Relaxed surfaces of Mg6MnO8 (Fm-3m)

Miller indices refer to the conventional cell with roughly a = 8.4 Å. A slab's termination, or an adsorbate's site, needn't be the most stable one. Unless it was free, the lattice is the bulk crystal's, which may come from another functional.

A (211) slab (36 Mg, 6 Mn and 48 O atoms), relaxed in r2SCAN:
90
Lattice="5.9137 0 0 0 14.4852 0 0 0 24.5623" pbc="T T F"
O 1.409 5.724 7.179
O 4.578 5.803 7.226
Mg 4.482 9.501 7.373
Mg 1.744 1.771 7.572
O 2.781 0.046 7.749
Mg 3.008 4.789 7.943
Mn 0.004 4.889 7.921
O 5.854 8.485 8.06
O 2.995 8.576 8.106
O 0.104 0.989 8.185
Mg 2.862 12.252 8.3
Mg 1.467 7.316 8.411
O 1.456 3.494 8.529
O 4.582 3.705 8.71
O 4.267 10.914 8.727
Mg 4.477 7.196 8.761
Mg 4.413 0.128 8.933
O 1.593 10.931 9.002
Mg 1.38 14.352 9.177
O 0.058 5.876 9.465
Mg 5.843 2.421 9.6
O 2.975 6.016 9.623
Mg 0.065 9.685 9.648
Mn 2.909 9.69 9.652
O 2.936 13.246 9.974
O 5.852 13.319 10
Mg 1.515 4.798 10.429
O 1.622 8.619 10.433
O 4.29 8.62 10.43
Mg 4.432 4.79 10.451
O 4.534 1.088 10.72
Mg 4.427 12.077 10.718
O 1.352 1.061 10.766
Mg 1.462 12.039 10.766
O 0.013 3.607 11.325
Mg 2.919 7.249 11.254
O 2.973 10.748 11.288
O 2.943 3.697 11.502
O 5.895 10.856 11.475
Mg 2.956 14.464 11.598
Mn 5.885 14.478 11.555
O 1.596 5.927 12.207
O 4.274 5.933 12.214
Mg 1.468 2.411 12.28
Mg 4.424 2.415 12.282
Mg 4.436 9.646 12.254
Mg 1.479 9.666 12.307
O 1.317 13.379 12.347
O 4.553 13.384 12.354
Mn 2.928 4.833 13.007
Mg 5.913 4.848 12.964
O 5.9 1.129 13.06
O 2.938 8.455 13.086
O 2.97 1.219 13.237
O 0.016 8.563 13.273
Mg 5.876 12.063 13.308
O 1.577 3.738 13.842
O 4.309 3.765 13.796
Mg 1.47 7.235 13.844
Mg 4.419 7.273 13.796
Mg 1.475 0.036 14.111
Mg 4.472 0.028 14.133
O 1.333 10.691 14.131
O 4.579 10.692 14.128
O 2.895 5.992 14.561
O 5.893 6.066 14.588
Mg 3.022 9.626 14.914
Mn 5.866 9.621 14.909
O 0.019 13.295 14.938
Mg 2.887 2.405 14.962
O 3.015 13.435 15.096
Mg 4.337 4.959 15.384
Mg 1.456 4.698 15.629
O 4.55 8.38 15.559
O 1.31 8.398 15.834
Mg 1.52 12.115 15.801
O 1.625 1.122 15.852
O 4.413 1.333 16.032
Mg 4.424 11.996 16.151
Mg 5.819 7.059 16.262
O 3.061 3.837 16.377
O 0.038 10.735 16.455
O 2.897 10.826 16.501
Mg 0.051 0.037 16.619
Mn 2.96 14.422 16.641
O 5.738 4.78 16.813
Mg 4.701 3.055 16.99
Mg 1.525 9.81 17.188
O 1.621 13.509 17.336
O 4.366 13.588 17.383

A (311) slab (60 Mg, 10 Mn and 80 O atoms), relaxed in r2SCAN with the first 66 atoms held:
150
Lattice="10.2423 0 0 -3.4134 11.3236 0 0 0 28.1343" pbc="T T F"
Mg 2.561 2.316 11.518
Mg 7.682 2.316 11.518
Mg 1.707 5.147 11.518
Mg 0.854 7.978 11.518
Mg 5.975 7.978 11.518
Mg 0.001 10.809 11.518
O 4.341 1.309 11.985
O 2.635 6.971 11.985
O 3.414 4.118 12.149
O 1.708 9.78 12.149
O 9.463 1.443 12.203
O 8.683 4.029 12.203
O 7.756 7.105 12.203
O 6.976 9.691 12.203
Mg 0.853 0.257 12.779
Mg 5.974 0.257 12.779
Mn 0 3.088 12.779
Mg 5.121 3.088 12.779
Mg -0.853 5.919 12.779
Mg 4.268 5.919 12.779
Mn -1.707 8.75 12.779
Mg 3.414 8.75 12.779
O 1.559 2.148 13.355
O 6.828 2.059 13.41
O 0.78 4.734 13.355
O 5.121 7.721 13.41
O -0.147 7.81 13.355
O -0.927 10.396 13.355
O 5.901 4.868 13.573
O 4.194 10.529 13.573
Mg 8.535 1.03 14.04
Mg 2.561 3.86 14.04
Mg 7.682 3.86 14.04
Mg 6.828 6.691 14.04
Mg 0.854 9.522 14.04
Mg 5.975 9.522 14.04
O -0.78 2.853 14.507
O -2.486 8.515 14.507
O 0 0 14.67
O 4.341 2.987 14.725
O 3.562 5.573 14.725
O -1.707 5.662 14.67
O 2.635 8.649 14.725
O 1.855 11.235 14.725
Mg 0.853 1.802 15.301
Mg 5.974 1.802 15.301
Mg 0 4.633 15.301
Mn 5.121 4.633 15.301
Mg -0.853 7.463 15.301
Mg 4.268 7.463 15.301
Mg -1.707 10.294 15.301
Mn 3.414 10.294 15.301
O 7.608 0.616 15.877
O 1.707 3.603 15.931
O 6.681 3.692 15.877
O 5.901 6.278 15.877
O 0 9.265 15.931
O 4.974 9.354 15.877
O 2.486 0.75 16.095
O 0.78 6.412 16.095
Mg 3.414 2.574 16.561
Mg 2.561 5.405 16.561
Mg 7.682 5.405 16.561
Mg 1.707 8.236 16.561
Mg 0.854 11.067 16.561
Mg 5.975 11.067 16.561
O 8.876 1.044 7.287
O 7.974 4.036 7.287
O 7.169 6.705 7.287
O 6.267 9.698 7.287
Mg -0.607 2.905 7.772
Mn 8.431 5.63 7.827
Mg -2.314 8.567 7.772
Mn 6.725 11.292 7.827
O 0.826 1.589 8.366
O -0.14 4.792 8.367
O -0.881 7.251 8.366
O -1.846 10.454 8.367
O 6.02 1.815 8.583
O 4.313 7.477 8.583
Mg 2.606 0.785 8.952
Mg 7.718 0.924 8.981
Mg 6.943 3.497 8.981
Mg 0.9 6.447 8.952
Mg 6.012 6.586 8.981
Mg 5.236 9.159 8.981
O 7.65 5.395 9.47
O 5.943 11.057 9.47
O 3.538 2.468 9.715
O 8.62 2.599 9.69
O 2.606 5.561 9.715
O 1.831 8.13 9.715
O 6.914 8.261 9.69
O 0.899 11.223 9.715
Mn 5.114 1.543 10.145
Mn 3.407 7.204 10.145
Mg 0.047 1.555 10.263
Mg 4.128 4.333 10.26
Mg -0.807 4.391 10.263
Mg -1.66 7.217 10.263
Mg 2.421 9.995 10.26
Mg -2.513 10.053 10.263
O 6.708 0.554 10.787
O 5.896 3.247 10.786
O 5.001 6.216 10.787
O 4.189 8.909 10.786
O 1.677 0.506 10.936
O -0.029 6.167 10.936
O 0.789 3.326 11.09
O -0.918 8.988 11.09
O 4.348 4.399 17.095
O 2.641 10.061 17.095
O 0.086 1.46 17.288
O -0.829 4.492 17.288
O -1.62 7.122 17.288
O -2.536 10.153 17.288
O 5.116 1.543 17.414
O 3.409 7.205 17.414
Mn 1.633 0.493 17.813
Mg 6.935 0.569 17.788
Mg 0.826 3.338 17.817
Mg 6.093 3.36 17.788
Mn -0.074 6.154 17.813
Mg 5.228 6.231 17.788
Mg -0.88 9 17.817
Mg 4.387 9.021 17.788
O 2.417 2.185 18.435
O 6.792 5.137 18.441
O 1.513 5.179 18.434
O 0.711 7.847 18.435
O -0.194 10.841 18.434
O 5.085 10.798 18.441
O 7.548 2.276 18.752
O 5.841 7.938 18.752
Mg 4.004 1.208 19.131
Mg 9.28 1.283 19.075
Mg 8.443 4.061 19.074
Mg 2.298 6.87 19.131
Mg 7.573 6.945 19.075
Mg 6.736 9.723 19.074
O 0.624 0.189 19.807
O 0.039 3.1 19.85
O -1.083 5.851 19.807
O -1.668 8.762 19.85
Mg 1.561 1.883 20.288
Mg 0.634 4.956 20.288
Mg -0.146 7.545 20.288
Mg -1.073 10.618 20.288
O 3.17 0.956 20.858
O 1.463 6.618 20.858
